Relaxed structures from a DFT study of H at the Σ3 (111)[1-10] symmetric tilt grain boundary in fcc Cu

They can include metastable forms and reference structures, such as a clean host or a free molecule. Learned potentials proposed many of the starting structures, and made any amorphous part.

A slab (Cu144H), relaxed in r2SCAN with the first 12 atoms held:
145
Lattice="7.5851 -4.3793 0 7.5851 4.3793 0 0 0 35.64" pbc="T T F"
Cu 5.057 -2.19 18.85
Cu 7.586 -2.19 18.85
Cu 10.114 -2.19 18.85
Cu 1.265 0 18.85
Cu 3.793 0 18.85
Cu 6.322 0 18.85
Cu 8.85 0 18.85
Cu 11.378 0 18.85
Cu 13.907 0 18.85
Cu 5.057 2.189 18.85
Cu 7.586 2.189 18.85
Cu 10.114 2.189 18.85
H 8.847 -2.916 5.507
Cu 7.586 -2.188 6.436
Cu 10.108 -2.189 6.437
Cu 1.263 0.007 6.437
Cu 5.057 -2.192 6.487
Cu 3.81 -0.008 6.497
Cu 6.325 0.004 6.487
Cu 8.847 0.025 6.496
Cu 11.37 0.004 6.486
Cu 13.886 -0.008 6.496
Cu 5.053 2.187 6.486
Cu 7.58 2.197 6.486
Cu 10.115 2.197 6.486
Cu 7.582 -3.647 8.537
Cu 3.788 -1.456 8.528
Cu 6.337 -1.467 8.503
Cu 8.847 -1.455 8.537
Cu 11.358 -1.466 8.503
Cu 2.528 0.732 8.538
Cu 5.053 0.735 8.528
Cu 7.582 0.732 8.528
Cu 10.112 0.732 8.527
Cu 12.641 0.734 8.528
Cu 6.32 2.923 8.527
Cu 8.847 2.943 8.503
Cu 6.32 -2.917 10.589
Cu 8.85 -2.918 10.59
Cu 2.529 -0.731 10.59
Cu 5.062 -0.731 10.572
Cu 7.584 -0.728 10.589
Cu 10.117 -0.729 10.589
Cu 12.639 -0.731 10.572
Cu 3.795 1.463 10.59
Cu 6.323 1.462 10.58
Cu 8.851 1.465 10.572
Cu 11.379 1.46 10.58
Cu 7.588 3.648 10.589
Cu 5.054 -2.186 12.648
Cu 3.794 0.001 12.648
Cu 6.318 0.003 12.648
Cu 8.848 0.004 12.647
Cu 11.379 0.003 12.647
Cu 13.903 0.001 12.647
Cu 5.058 2.193 12.648
Cu 7.584 2.189 12.647
Cu 10.113 2.189 12.647
Cu 7.584 -2.188 12.652
Cu 10.113 -2.188 12.652
Cu 1.263 0.002 12.652
Cu 7.582 -3.648 14.715
Cu 3.789 -1.458 14.716
Cu 6.318 -1.457 14.714
Cu 8.847 -1.456 14.715
Cu 11.377 -1.457 14.714
Cu 2.527 0.732 14.715
Cu 5.055 0.734 14.716
Cu 7.582 0.732 14.716
Cu 10.113 0.731 14.716
Cu 12.64 0.733 14.716
Cu 6.321 2.921 14.716
Cu 8.848 2.92 14.713
Cu 6.318 -2.917 16.78
Cu 8.847 -2.917 16.777
Cu 2.525 -0.728 16.78
Cu 5.054 -0.728 16.779
Cu 7.582 -0.728 16.78
Cu 10.112 -0.728 16.78
Cu 12.64 -0.728 16.78
Cu 3.79 1.463 16.78
Cu 6.318 1.462 16.781
Cu 8.847 1.461 16.779
Cu 11.375 1.462 16.781
Cu 7.583 3.651 16.78
Cu 6.322 -2.921 20.92
Cu 8.851 -2.921 20.92
Cu 2.53 -0.731 20.92
Cu 5.058 -0.731 20.92
Cu 7.587 -0.731 20.92
Cu 10.115 -0.731 20.92
Cu 12.643 -0.731 20.92
Cu 3.794 1.458 20.92
Cu 6.322 1.459 20.92
Cu 8.851 1.458 20.92
Cu 11.379 1.458 20.92
Cu 7.586 3.648 20.92
Cu 7.587 -3.652 22.986
Cu 3.794 -1.462 22.986
Cu 6.322 -1.462 22.985
Cu 8.851 -1.462 22.986
Cu 11.379 -1.462 22.985
Cu 2.53 0.728 22.986
Cu 5.058 0.728 22.985
Cu 7.587 0.728 22.985
Cu 10.115 0.728 22.986
Cu 12.644 0.728 22.985
Cu 6.323 2.917 22.985
Cu 8.851 2.917 22.985
Cu 5.058 -2.192 25.051
Cu 7.586 -2.192 25.051
Cu 10.115 -2.192 25.051
Cu 1.265 -0.003 25.051
Cu 3.794 -0.003 25.051
Cu 6.322 -0.002 25.051
Cu 8.85 -0.002 25.051
Cu 11.379 -0.003 25.051
Cu 13.907 -0.002 25.051
Cu 5.058 2.188 25.051
Cu 7.587 2.187 25.05
Cu 10.114 2.187 25.051
Cu 6.32 -2.921 27.11
Cu 8.848 -2.921 27.11
Cu 2.528 -0.731 27.11
Cu 5.056 -0.731 27.11
Cu 7.584 -0.731 27.11
Cu 10.112 -0.731 27.11
Cu 12.641 -0.731 27.11
Cu 3.792 1.458 27.11
Cu 6.32 1.458 27.11
Cu 8.848 1.458 27.11
Cu 11.377 1.458 27.11
Cu 7.584 3.648 27.11
Cu 7.587 -3.652 29.153
Cu 3.794 -1.462 29.152
Cu 6.322 -1.462 29.153
Cu 8.851 -1.463 29.153
Cu 11.379 -1.463 29.152
Cu 2.53 0.727 29.152
Cu 5.058 0.727 29.152
Cu 7.587 0.727 29.152
Cu 10.115 0.727 29.152
Cu 12.643 0.727 29.152
Cu 6.322 2.917 29.152
Cu 8.851 2.917 29.152

A slab (Cu144H), relaxed in r2SCAN with the first 12 atoms held:
145
Lattice="7.5851 -4.3793 0 7.5851 4.3793 0 0 0 35.64" pbc="T T F"
Cu 5.057 -2.19 18.85
Cu 7.586 -2.19 18.85
Cu 10.114 -2.19 18.85
Cu 1.265 0 18.85
Cu 3.793 0 18.85
Cu 6.322 0 18.85
Cu 8.85 0 18.85
Cu 11.378 0 18.85
Cu 13.907 0 18.85
Cu 5.057 2.189 18.85
Cu 7.586 2.189 18.85
Cu 10.114 2.189 18.85
Cu 5.055 -2.188 6.481
Cu 7.584 -2.189 6.48
Cu 10.112 -2.189 6.481
Cu 1.263 0.001 6.481
Cu 3.791 0.001 6.481
Cu 6.319 0.001 6.481
Cu 8.848 0.001 6.481
Cu 11.376 0.001 6.482
Cu 13.904 0.001 6.481
Cu 5.055 2.191 6.482
Cu 7.584 2.191 6.482
Cu 10.112 2.191 6.481
Cu 7.582 -3.648 8.523
Cu 3.79 -1.458 8.523
Cu 6.319 -1.458 8.523
Cu 8.847 -1.458 8.523
Cu 11.375 -1.458 8.523
Cu 2.526 0.732 8.522
Cu 5.054 0.731 8.523
Cu 7.582 0.732 8.523
Cu 10.111 0.732 8.523
Cu 12.639 0.732 8.523
Cu 6.318 2.921 8.523
Cu 8.847 2.922 8.523
Cu 6.321 -2.92 10.582
Cu 8.85 -2.92 10.581
Cu 2.529 -0.73 10.582
Cu 5.057 -0.73 10.582
Cu 7.586 -0.73 10.582
Cu 10.114 -0.73 10.582
Cu 12.642 -0.73 10.582
Cu 3.793 1.46 10.582
Cu 6.321 1.46 10.583
Cu 8.85 1.46 10.582
Cu 11.378 1.46 10.583
Cu 7.585 3.649 10.582
Cu 5.056 -2.189 12.648
Cu 7.585 -2.189 12.647
Cu 10.113 -2.189 12.647
Cu 1.264 0.001 12.647
Cu 3.792 0 12.648
Cu 6.32 0 12.648
Cu 8.849 0.001 12.648
Cu 11.377 0 12.648
Cu 13.905 0 12.648
Cu 5.056 2.19 12.648
Cu 7.585 2.19 12.648
Cu 10.113 2.19 12.648
Cu 7.583 -3.648 14.715
Cu 3.79 -1.459 14.715
Cu 6.32 -1.459 14.714
Cu 8.848 -1.459 14.715
Cu 11.375 -1.459 14.714
Cu 2.526 0.731 14.714
Cu 5.055 0.732 14.715
Cu 7.583 0.731 14.714
Cu 10.112 0.731 14.714
Cu 12.64 0.731 14.715
Cu 6.319 2.921 14.714
Cu 8.847 2.921 14.714
Cu 6.318 -2.918 16.78
Cu 8.847 -2.918 16.78
Cu 2.526 -0.729 16.779
Cu 5.054 -0.728 16.778
Cu 7.583 -0.728 16.779
Cu 10.111 -0.728 16.78
Cu 12.64 -0.729 16.779
Cu 3.79 1.461 16.779
Cu 6.319 1.462 16.78
Cu 8.847 1.461 16.778
Cu 11.375 1.461 16.78
Cu 7.583 3.651 16.78
Cu 6.321 -2.92 20.92
Cu 8.851 -2.92 20.919
Cu 2.53 -0.732 20.92
Cu 5.057 -0.73 20.92
Cu 7.586 -0.729 20.92
Cu 10.115 -0.729 20.92
Cu 12.644 -0.73 20.921
Cu 3.795 1.459 20.92
Cu 6.323 1.46 20.92
Cu 8.851 1.458 20.921
Cu 11.379 1.458 20.92
Cu 7.586 3.648 20.92
Cu 7.586 -3.651 22.983
Cu 3.795 -1.462 22.988
Cu 6.32 -1.46 22.982
Cu 8.851 -1.46 22.983
Cu 11.381 -1.46 22.983
Cu 2.531 0.729 22.982
Cu 5.06 0.729 22.988
Cu 7.586 0.73 22.989
Cu 10.116 0.73 22.989
Cu 12.642 0.728 22.989
Cu 6.322 2.917 22.989
Cu 8.851 2.916 22.983
Cu 7.583 -2.189 25.042
Cu 10.12 -2.189 25.041
Cu 1.266 -0.006 25.042
Cu 5.062 -2.192 25.056
Cu 3.795 -0.002 25.052
Cu 6.325 -0.003 25.056
Cu 8.851 -0.001 25.052
Cu 11.378 -0.003 25.055
Cu 13.908 -0.002 25.052
Cu 5.057 2.187 25.056
Cu 7.588 2.191 25.055
Cu 10.115 2.19 25.056
Cu 6.333 -2.922 27.122
Cu 8.85 -2.92 27.072
Cu 2.524 -0.719 27.122
Cu 5.056 -0.73 27.106
Cu 7.593 -0.74 27.122
Cu 10.106 -0.739 27.123
Cu 12.642 -0.73 27.107
Cu 3.781 1.457 27.122
Cu 6.321 1.46 27.104
Cu 8.849 1.459 27.107
Cu 11.377 1.46 27.104
Cu 7.588 3.66 27.123
Cu 3.788 -1.46 29.146
Cu 6.3 -1.448 29.148
Cu 11.401 -1.449 29.148
Cu 5.054 0.733 29.146
Cu 7.585 0.723 29.146
Cu 10.117 0.723 29.146
Cu 12.647 0.733 29.146
Cu 6.328 2.919 29.146
Cu 8.851 2.893 29.148
Cu 7.595 -3.645 29.198
Cu 8.85 -1.471 29.198
Cu 2.522 0.733 29.199
H 8.851 -2.921 30.141
